Relaxed structures from a DFT study of Na on Ga's site at the threading mixed (a+c) dislocation in GaN (P63mc)

They can include metastable forms and reference structures, such as a clean host or a free molecule. Learned potentials proposed many of the starting structures, and made any amorphous part.

The defect in the dipole's cell (Ga335N336Na, charge -1, net moment 1 μB), relaxed in r2SCAN:
672
Lattice="19.2073 -19.3712 2.4399 18.9034 19.3712 -3.2153 0 0 10.3674" pbc="T T T"
N 21.719 9.216 -1.767
N 16.977 11.992 -1.833
N 23.35 11.995 -1.78
N 20.188 11.983 -1.734
N 15.535 14.842 -1.701
Ga 13.688 10.169 -1.551
N 18.766 14.767 -1.608
N 21.946 14.762 -1.61
Ga 28.044 7.451 -1.509
Ga 15.301 7.293 -1.376
Ga 26.455 10.164 -1.368
N 20.649 17.538 -1.397
N 17.475 17.573 -1.388
Ga 16.903 10.117 -1.257
Ga 15.362 12.946 -1.269
Ga 24.915 7.426 -1.202
Ga 23.306 10.159 -1.171
Ga 24.948 12.916 -1.174
Ga 26.619 4.72 -1.136
Ga 18.551 7.35 -1.136
Ga 21.76 7.389 -1.083
Ga 20.123 10.132 -1.133
Ga 18.591 12.896 -1.093
Ga 21.788 12.907 -1.068
Ga 20.333 4.614 -0.92
Ga 23.507 4.651 -0.948
Ga 17.187 15.697 -0.939
Ga 20.386 15.673 -0.903
Ga 28.591 2.091 -0.813
Ga 22.294 1.868 -0.653
Ga 25.448 1.92 -0.719
Ga 19.098 18.453 -0.675
Ga 35.36 0.995 -0.593
Ga 32.212 1.269 -0.606
Ga 19.135 1.826 -0.637
Ga 30.326 -0.506 -0.518
Ga 27.334 -0.79 -0.392
N 32.57 4.788 -0.368
N 7.084 4.64 -0.276
Ga 12.85 0.541 -0.129
Ga 34.172 3.79 -0.104
N 10.359 4.576 -0.109
N 8.862 7.391 -0.066
Ga 9.887 0.844 0.036
Ga 6.741 0.915 0.05
Ga 29.362 -3.446 0.097
Ga 3.58 0.922 0.07
N 10.528 10.195 0.088
N 12.124 7.318 0.223
Ga 16.785 -3.797 0.308
Ga 5.449 3.698 0.271
Ga 8.659 3.668 0.336
N 29.556 4.802 0.263
N 31.407 -4.29 0.414
N 13.73 4.403 0.413
N 27.983 7.474 0.431
N 13.742 10.154 0.426
Ga 7.212 6.471 0.453
Ga 11.931 3.579 0.562
Ga 10.431 6.417 0.642
N 15.337 7.275 0.597
N 26.411 10.186 0.576
Ga 31.321 -6.274 0.733
N 12.204 -4.77 0.726
Ga 31.19 4.076 0.716
N 24.893 7.422 0.743
N 16.93 10.12 0.71
N 15.406 12.965 0.703
Ga 15.397 -6.585 0.83
N 26.592 4.696 0.805
N 18.57 7.33 0.827
N 20.125 10.135 0.824
N 23.285 10.169 0.779
N 24.904 12.948 0.775
N 10.646 -7.435 0.886
N 17.126 4.503 0.923
Ga 29.609 6.606 0.883
N 21.762 7.377 0.87
Ga 12.086 9.205 0.871
N 18.593 12.917 0.867
N 21.764 12.93 0.885
N 20.358 4.583 1.04
N 23.517 4.629 1.003
Ga 13.677 6.291 1.025
N 17.182 15.731 1.023
Ga 13.845 -9.268 1.072
N 33.508 -1.645 1.073
N 28.641 2.016 1.138
Ga 28.022 9.275 1.062
Ga 13.737 12.009 1.102
N 20.354 15.708 1.053
N 7.557 -7.386 1.242
Ga 13.845 -4.058 1.184
N 25.477 1.888 1.238
Ga 15.288 9.165 1.203
Ga 12.279 -6.582 1.335
N 9.232 -4.665 1.272
Ga 33.137 -3.534 1.315
N 32.239 1.348 1.334
N 16.004 1.641 1.344
N 19.159 1.783 1.322
N 22.32 1.838 1.304
Ga 26.504 6.536 1.31
Ga 24.884 9.251 1.345
N 19.059 18.496 1.28
N 30.3 -0.516 1.41
N 35.369 1.034 1.366
Ga 28.194 3.841 1.397
Ga 16.956 6.398 1.406
Ga 18.518 9.198 1.417
Ga 16.954 11.976 1.388
Ga 10.696 -9.239 1.501
N 6.173 -4.607 1.508
Ga 20.191 6.451 1.548
Ga 23.372 6.482 1.516
Ga 21.723 9.225 1.463
Ga 20.173 11.975 1.493
Ga 23.351 11.992 1.454
Ga 15.517 14.798 1.477
N 11.204 -1.985 1.564
N 21.064 -0.962 1.636
N 24.218 -0.918 1.588
N 27.337 -0.822 1.552
Ga 15.591 3.517 1.575
Ga 18.741 14.743 1.606
Ga 21.925 14.747 1.618
N 8.066 -1.849 1.692
N 14.758 -1.365 1.697
N 17.892 -1.054 1.709
Ga 18.805 3.654 1.735
Ga 25.131 3.741 1.666
Ga 9.17 -6.503 1.784
N 4.909 -1.831 1.778
Ga 35.156 -0.852 1.797
N 12.831 0.57 1.801
Ga 21.993 3.7 1.756
N 34.145 3.871 1.83
Ga 17.447 17.539 1.837
Ga 20.618 17.516 1.828
Ga 10.835 -3.822 1.852
N 22.999 -3.709 1.904
N 26.179 -3.67 1.901
Ga 32.113 -0.585 1.903
N 19.855 -3.748 1.999
N 29.347 -3.497 1.986
N 3.603 0.944 2.025
N 6.764 0.94 2.004
N 9.9 0.883 1.987
Ga 23.958 0.953 2.014
Ga 27.136 1.049 1.953
Ga 30.349 1.457 2.01
N 23.075 -14.723 2.131
N 24.806 -6.465 2.13
Ga 7.776 -3.707 2.143
Ga 17.662 0.834 2.092
Ga 20.797 0.913 2.058
Ga 33.85 2.016 2.144
N 19.909 -14.715 2.203
N 24.828 -11.97 2.248
N 23.265 -9.228 2.245
N 21.614 -6.489 2.166
N 16.762 -3.88 2.244
Ga 14.652 0.58 2.243
N 5.471 3.718 2.229
N 21.631 -11.979 2.27
N 26.484 -9.203 2.299
N 28.055 -6.415 2.262
Ga 4.647 -3.69 2.273
Ga 22.7 -1.838 2.347
Ga 25.86 -1.79 2.315
Ga 29.013 -1.637 2.279
N 8.688 3.699 2.298
N 16.789 -14.651 2.397
N 18.476 -11.966 2.436
N 20.09 -9.247 2.352
N 18.468 -6.538 2.361
Ga 19.544 -1.882 2.419
Ga 12.878 -1.397 2.403
Ga 9.71 -1.001 2.39
N 7.228 6.482 2.412
Ga 16.386 -2.034 2.524
Ga 3.36 -0.922 2.512
Ga 6.53 -0.928 2.463
N 11.962 3.597 2.518
N 31.068 3.774 2.532
Ga 19.622 -18.446 2.553
N 16.936 -9.255 2.617
Ga 24.635 -4.586 2.613
N 10.466 6.429 2.608
Ga 21.483 -15.68 2.737
N 31.389 -6.351 2.72
Ga 21.473 -4.623 2.662
Ga 27.874 -4.504 2.68
Ga 11.565 1.703 2.716
Ga 8.39 1.82 2.732
Ga 5.218 1.852 2.724
N 15.336 -11.933 2.757
Ga 23.233 -7.371 2.818
N 15.338 -6.558 2.768
Ga 18.379 -4.683 2.844
Ga 2.053 1.848 2.753
N 29.546 6.546 2.821
N 12.123 9.195 2.843
Ga 18.346 -15.667 2.855
Ga 20.066 -12.915 2.947
Ga 23.225 -12.905 2.854
Ga 21.696 -10.152 2.93
Ga 24.875 -10.123 2.898
Ga 20.085 -7.41 2.937
Ga 26.442 -7.325 2.862
Ga 7.101 4.614 2.946
Ga 32.674 4.689 2.878
Ga 28.085 -10.112 3.025
N 13.787 -9.237 3.012
N 13.725 -3.776 3.002
N 13.74 6.296 3.003
N 27.973 9.247 3.002
Ga 18.552 -10.161 3.117
Ga 29.683 -7.279 3.124
Ga 10.363 4.535 3.104
N 13.754 12.054 3.056
Ga 16.941 -12.882 3.185
N 12.205 -11.891 3.203
Ga 16.966 -7.439 3.23
Ga 8.846 7.376 3.151
N 15.322 9.165 3.172
N 12.216 -6.525 3.274
Ga 15.315 -4.72 3.324
N 33.19 -3.545 3.295
N 28.097 3.749 3.335
N 26.449 6.493 3.253
N 24.857 9.235 3.291
Ga 10.476 10.183 3.307
Ga 15.414 -10.142 3.449
N 10.639 -9.204 3.442
N 16.985 6.378 3.372
Ga 12.083 7.304 3.434
N 18.536 9.195 3.378
N 21.719 9.216 3.416
N 16.976 11.997 3.354
N 20.188 11.983 3.45
N 23.35 11.995 3.404
Ga 31.589 -4.599 3.543
N 15.54 3.521 3.518
Ga 29.699 4.748 3.509
N 20.183 6.428 3.505
N 23.339 6.452 3.466
N 15.553 14.852 3.459
Ga 13.832 -12.801 3.601
N 25.065 3.689 3.612
Ga 13.766 4.423 3.649
N 18.778 14.766 3.567
N 21.95 14.762 3.571
Ga 13.841 -7.444 3.67
N 9.11 -6.461 3.727
N 18.766 3.622 3.694
N 21.943 3.659 3.71
Ga 28.044 7.45 3.674
Ga 13.689 10.166 3.656
N 10.739 -3.738 3.787
N 35.118 -0.821 3.751
N 32.091 -0.587 3.842
Ga 15.303 7.292 3.81
Ga 26.456 10.163 3.816
N 20.651 17.539 3.785
N 17.478 17.58 3.798
Ga 12.267 -10.106 3.872
N 27.071 0.99 3.911
N 30.289 1.348 3.949
Ga 16.902 10.118 3.929
Ga 15.351 12.945 3.924
Ga 12.353 -4.726 3.972
N 17.613 0.791 4.041
N 20.741 0.863 4.011
N 23.892 0.902 3.97
Ga 26.619 4.718 4.047
Ga 18.552 7.351 4.049
Ga 24.915 7.426 3.981
Ga 23.307 10.159 4.013
Ga 24.949 12.916 4.01
Ga 10.712 -7.416 4.13
N 7.71 -3.657 4.089
N 33.842 2.088 4.093
Ga 17.084 4.557 4.137
Ga 21.76 7.389 4.1
Ga 20.124 10.132 4.051
Ga 18.593 12.895 4.094
Ga 21.789 12.906 4.116
N 4.597 -3.649 4.223
N 28.944 -1.74 4.226
N 14.614 0.551 4.176
Ga 23.507 4.65 4.235
N 22.64 -1.89 4.3
N 25.801 -1.845 4.269
Ga 33.467 -1.753 4.284
N 12.823 -1.324 4.339
N 9.651 -0.95 4.349
Ga 20.333 4.614 4.264
Ga 17.235 15.702 4.263
Ga 20.397 15.674 4.282
N 19.487 -1.937 4.374
N 6.473 -0.882 4.419
Ga 28.588 2.084 4.371
N 19.641 -18.419 4.509
Ga 7.583 -7.386 4.483
Ga 9.261 -4.691 4.516
N 16.381 -2.113 4.474
N 3.311 -0.88 4.466
Ga 19.134 1.826 4.547
Ga 22.292 1.868 4.531
Ga 25.446 1.919 4.462
Ga 19.108 18.458 4.512
N 21.411 -4.668 4.612
N 24.586 -4.628 4.568
N 27.817 -4.578 4.63
Ga 35.339 0.974 4.58
Ga 32.2 1.25 4.578
Ga 15.982 1.718 4.566
N 21.498 -15.66 4.691
Ga 6.166 -4.622 4.744
Ga 30.304 -0.532 4.672
N 11.502 1.785 4.673
N 2.005 1.889 4.707
N 5.175 1.891 4.678
N 8.35 1.866 4.688
N 18.348 -15.639 4.804
N 23.23 -12.894 4.808
N 23.199 -7.394 4.772
N 26.423 -7.357 4.824
N 18.296 -4.743 4.788
Ga 11.152 -2.071 4.798
Ga 24.198 -0.889 4.818
Ga 27.329 -0.803 4.785
N 32.57 4.786 4.815
N 20.055 -12.902 4.896
N 21.675 -10.154 4.881
N 24.87 -10.129 4.855
N 20.032 -7.433 4.884
Ga 8.034 -1.882 4.919
Ga 14.731 -1.281 4.935
Ga 17.873 -0.992 4.932
Ga 21.043 -0.924 4.864
N 7.08 4.635 4.907
N 28.097 -10.13 4.988
Ga 4.88 -1.852 5.006
N 16.91 -12.86 5.127
N 18.513 -10.163 5.061
N 29.687 -7.33 5.082
Ga 22.979 -3.679 5.132
Ga 26.163 -3.642 5.131
Ga 12.85 0.541 5.055
Ga 34.168 3.781 5.078
N 10.358 4.572 5.075
N 8.853 7.377 5.118
N 16.894 -7.471 5.172
Ga 19.843 -3.709 5.233
Ga 9.886 0.843 5.219
Ga 6.739 0.914 5.233
Ga 18.102 -17.503 5.269
N 15.194 -4.812 5.261
N 31.145 -4.475 5.336
Ga 29.364 -3.558 5.281
Ga 3.576 0.921 5.253
N 10.498 10.155 5.277
Ga 19.957 -14.754 5.438
Ga 23.108 -14.751 5.36
N 15.357 -10.158 5.39
Ga 21.613 -6.462 5.398
Ga 24.787 -6.434 5.357
N 29.556 4.805 5.446
N 12.123 7.31 5.408
N 13.766 -12.837 5.54
Ga 21.66 -11.991 5.503
Ga 24.837 -11.978 5.474
Ga 23.271 -9.217 5.475
Ga 26.468 -9.195 5.521
Ga 28.009 -6.385 5.483
Ga 16.784 -3.797 5.492
Ga 5.447 3.696 5.455
Ga 8.658 3.666 5.519
Ga 16.86 -14.706 5.638
Ga 20.117 -9.239 5.588
N 13.764 -7.479 5.61
Ga 18.489 -6.509 5.602
N 13.732 4.4 5.599
Ga 7.207 6.464 5.637
N 27.983 7.475 5.614
N 13.75 10.14 5.621
Ga 18.527 -11.986 5.675
Ga 11.931 3.577 5.746
N 12.205 -10.134 5.811
Ga 10.429 6.414 5.824
N 15.34 7.27 5.782
N 26.411 10.186 5.76
Ga 16.984 -9.266 5.859
N 12.204 -4.77 5.91
Ga 31.189 4.078 5.899
N 24.893 7.423 5.927
N 16.931 10.119 5.894
N 15.395 12.973 5.886
Ga 15.403 -11.971 5.999
Ga 15.396 -6.585 6.013
Ga 31.25 -6.349 5.965
N 26.59 4.699 5.988
N 18.57 7.33 6.011
Ga 12.085 9.206 6.045
N 20.125 10.134 6.007
N 23.285 10.169 5.963
N 24.905 12.948 5.958
N 10.646 -7.435 6.07
N 17.126 4.501 6.107
Ga 29.609 6.607 6.067
N 21.761 7.378 6.054
N 18.594 12.915 6.052
N 21.765 12.929 6.069
N 33.518 -1.615 6.244
N 20.357 4.584 6.224
N 23.514 4.631 6.186
Ga 13.678 6.29 6.207
Ga 28.022 9.275 6.246
N 17.222 15.73 6.215
N 20.369 15.708 6.236
Ga 13.845 -9.269 6.256
N 28.636 2.023 6.32
Ga 13.671 12.056 6.251
Ga 12.274 -11.931 6.446
N 7.558 -7.386 6.425
Ga 13.845 -4.057 6.368
N 25.467 1.898 6.419
Ga 15.285 9.165 6.383
Ga 12.278 -6.582 6.519
N 9.232 -4.665 6.456
N 35.372 1.054 6.539
N 32.238 1.35 6.516
N 16.002 1.642 6.528
N 19.157 1.783 6.506
N 22.316 1.84 6.488
Ga 26.503 6.538 6.493
Ga 24.884 9.251 6.528
N 19.075 18.501 6.464
N 30.286 -0.508 6.599
Ga 28.193 3.847 6.578
Ga 16.956 6.397 6.59
Ga 18.517 9.199 6.6
Ga 21.723 9.225 6.647
Ga 16.94 11.98 6.564
Ga 23.351 11.991 6.638
Ga 10.695 -9.239 6.684
N 6.175 -4.607 6.691
Ga 33.414 -3.442 6.748
N 11.203 -1.984 6.748
N 27.299 -0.789 6.728
Ga 20.191 6.451 6.732
Ga 23.371 6.484 6.7
Ga 20.172 11.973 6.676
Ga 15.532 14.8 6.705
N 21.057 -0.961 6.82
N 24.204 -0.914 6.772
Ga 15.588 3.517 6.757
Ga 25.127 3.747 6.85
Ga 18.76 14.741 6.799
Ga 21.934 14.745 6.803
N 8.066 -1.848 6.875
N 14.757 -1.365 6.881
N 17.889 -1.054 6.893
Ga 18.803 3.654 6.919
Ga 21.991 3.701 6.939
Ga 9.17 -6.503 6.968
Ga 10.835 -3.822 7.036
N 4.91 -1.83 6.961
Ga 35.18 -0.816 6.99
N 12.83 0.571 6.985
N 34.145 3.874 7.012
Ga 17.462 17.542 7.019
Ga 20.627 17.516 7.013
N 22.978 -3.709 7.087
N 26.123 -3.667 7.084
N 29.176 -3.422 7.131
Ga 32.102 -0.575 7.095
Ga 27.123 1.068 7.134
N 18.053 -17.456 7.222
N 19.847 -3.748 7.183
N 3.604 0.945 7.208
N 6.764 0.941 7.188
N 9.9 0.884 7.171
Ga 20.794 0.913 7.241
Ga 23.953 0.956 7.197
Ga 30.345 1.465 7.191
N 23.072 -14.726 7.315
N 24.795 -6.467 7.315
Ga 7.777 -3.707 7.327
Ga 17.66 0.834 7.276
Ga 33.85 2.021 7.33
N 19.903 -14.721 7.387
N 24.825 -11.974 7.432
N 23.26 -9.231 7.429
N 21.608 -6.49 7.351
N 28.039 -6.406 7.449
N 16.758 -3.881 7.428
Ga 28.954 -1.614 7.438
Ga 14.652 0.581 7.427
N 5.473 3.721 7.413
N 21.628 -11.982 7.453
N 20.087 -9.249 7.535
N 26.477 -9.208 7.483
N 18.465 -6.539 7.545
Ga 4.65 -3.69 7.456
Ga 22.692 -1.838 7.53
Ga 25.845 -1.786 7.492
N 8.688 3.701 7.482
N 16.785 -14.657 7.581
N 18.474 -11.969 7.62
Ga 19.539 -1.882 7.603
Ga 12.877 -1.396 7.587
Ga 9.711 -1 7.574
Ga 6.531 -0.927 7.647
N 7.232 6.488 7.598
Ga 19.616 -18.449 7.736
Ga 16.384 -2.034 7.707
Ga 3.363 -0.92 7.696
N 11.961 3.599 7.702
N 31.069 3.778 7.714
N 16.935 -9.256 7.801
Ga 21.461 -4.624 7.846
Ga 24.607 -4.589 7.796
N 10.465 6.433 7.792
Ga 21.479 -15.683 7.921
N 15.336 -11.934 7.941
N 31.345 -6.504 7.861
Ga 27.825 -4.482 7.85
Ga 11.564 1.705 7.9
Ga 8.39 1.822 7.915
Ga 2.055 1.851 7.937
Ga 5.22 1.854 7.908
Ga 18.34 -15.675 8.037
Ga 23.223 -12.907 8.038
Ga 23.228 -7.375 8.002
Ga 26.44 -7.325 8.041
N 15.337 -6.559 7.952
Ga 18.374 -4.684 8.029
N 29.546 6.547 8.005
N 12.123 9.2 8.023
Ga 20.063 -12.919 8.13
Ga 21.693 -10.155 8.114
Ga 24.87 -10.125 8.082
Ga 20.081 -7.412 8.121
Ga 7.103 4.618 8.13
Ga 32.675 4.691 8.062
Ga 28.072 -10.128 8.211
N 13.787 -9.238 8.196
Na 31.102 -4.224 8.24
N 13.724 -3.777 8.186
N 13.738 6.299 8.186
N 27.973 9.247 8.186
N 13.749 12.066 8.245
Ga 18.55 -10.163 8.301
Ga 29.697 -7.3 8.303
Ga 10.362 4.538 8.287
Ga 8.852 7.386 8.336
Ga 16.939 -12.886 8.369
N 12.206 -11.891 8.386
Ga 16.965 -7.44 8.414
N 26.449 6.494 8.437
N 15.322 9.168 8.357
N 12.215 -6.525 8.458
Ga 15.313 -4.721 8.508
N 28.097 3.753 8.517
N 24.857 9.235 8.475
Ga 10.494 10.209 8.485
Ga 15.414 -10.143 8.633
N 10.639 -9.204 8.625
N 33.331 -3.433 8.615
N 16.984 6.379 8.556
N 23.339 6.452 8.65
Ga 12.082 7.308 8.615
N 18.536 9.194 8.562
N 15.538 3.522 8.7
Ga 29.7 4.75 8.693
N 20.184 6.428 8.689
Ga 13.832 -12.802 8.785
N 25.066 3.691 8.797
Ga 13.764 4.425 8.832
Ga 13.84 -7.444 8.854
N 9.11 -6.461 8.911
N 35.164 -0.77 8.936
N 18.766 3.622 8.878
N 21.944 3.659 8.893
N 10.739 -3.737 8.971
N 32.115 -0.56 9.026
Ga 12.268 -10.106 9.055
N 27.076 0.996 9.097
N 30.294 1.365 9.132
Ga 12.353 -4.726 9.156
N 17.613 0.792 9.225
N 20.742 0.864 9.195
N 23.895 0.903 9.154
Ga 10.712 -7.416 9.314
N 7.712 -3.657 9.272
N 33.855 2.102 9.279
Ga 17.083 4.557 9.32
N 4.602 -3.649 9.407
N 28.965 -1.713 9.419
N 14.615 0.551 9.36
N 22.646 -1.889 9.485
N 25.814 -1.838 9.453
Ga 33.523 -1.701 9.479
N 12.824 -1.324 9.523
N 9.652 -0.949 9.533
N 19.49 -1.937 9.558
N 3.318 -0.878 9.649
N 6.475 -0.881 9.602
N 19.642 -18.415 9.692
Ga 7.584 -7.386 9.666
Ga 9.263 -4.691 9.7
N 16.382 -2.113 9.658
Ga 15.983 1.719 9.749
N 21.418 -4.666 9.797
N 24.602 -4.624 9.756
N 27.874 -4.549 9.829
N 21.499 -15.658 9.874
Ga 6.169 -4.623 9.928
N 11.502 1.786 9.857
N 2.011 1.892 9.89
N 5.178 1.893 9.862
N 8.351 1.868 9.872
N 18.349 -15.634 9.986
N 23.232 -12.891 9.992
N 24.876 -10.123 10.04
N 23.206 -7.39 9.957
N 26.441 -7.342 10.008
N 18.299 -4.742 9.973
Ga 11.152 -2.071 9.982
Ga 21.046 -0.924 10.048
Ga 24.204 -0.887 10.002
N 20.056 -12.899 10.079
N 21.678 -10.152 10.065
N 20.035 -7.431 10.068
Ga 8.036 -1.881 10.102
Ga 14.732 -1.281 10.119
Ga 17.875 -0.992 10.115
N 18.514 -10.162 10.245
N 28.107 -10.112 10.18
Ga 4.883 -1.852 10.19
N 16.911 -12.859 10.31
N 29.732 -7.274 10.295
Ga 22.986 -3.677 10.317
Ga 26.176 -3.631 10.313
N 16.896 -7.47 10.356
N 15.195 -4.812 10.445
Ga 19.847 -3.708 10.417
Ga 18.107 -17.494 10.453
Ga 23.11 -14.749 10.544
Ga 24.795 -6.432 10.54
Ga 19.958 -14.751 10.622
N 15.358 -10.157 10.574
Ga 21.617 -6.462 10.582
N 13.766 -12.836 10.724
Ga 21.662 -11.989 10.687
Ga 24.839 -11.974 10.658
Ga 23.273 -9.214 10.659
Ga 26.474 -9.185 10.706
Ga 28.03 -6.369 10.664
Ga 16.86 -14.704 10.822
Ga 20.118 -9.238 10.772
N 13.765 -7.478 10.794
Ga 18.491 -6.509 10.786
Ga 18.528 -11.985 10.859
N 12.205 -10.133 10.994
Ga 16.985 -9.265 11.043
Ga 15.403 -11.97 11.183
Ga 12.274 -11.931 11.629
N 18.068 -17.44 12.407
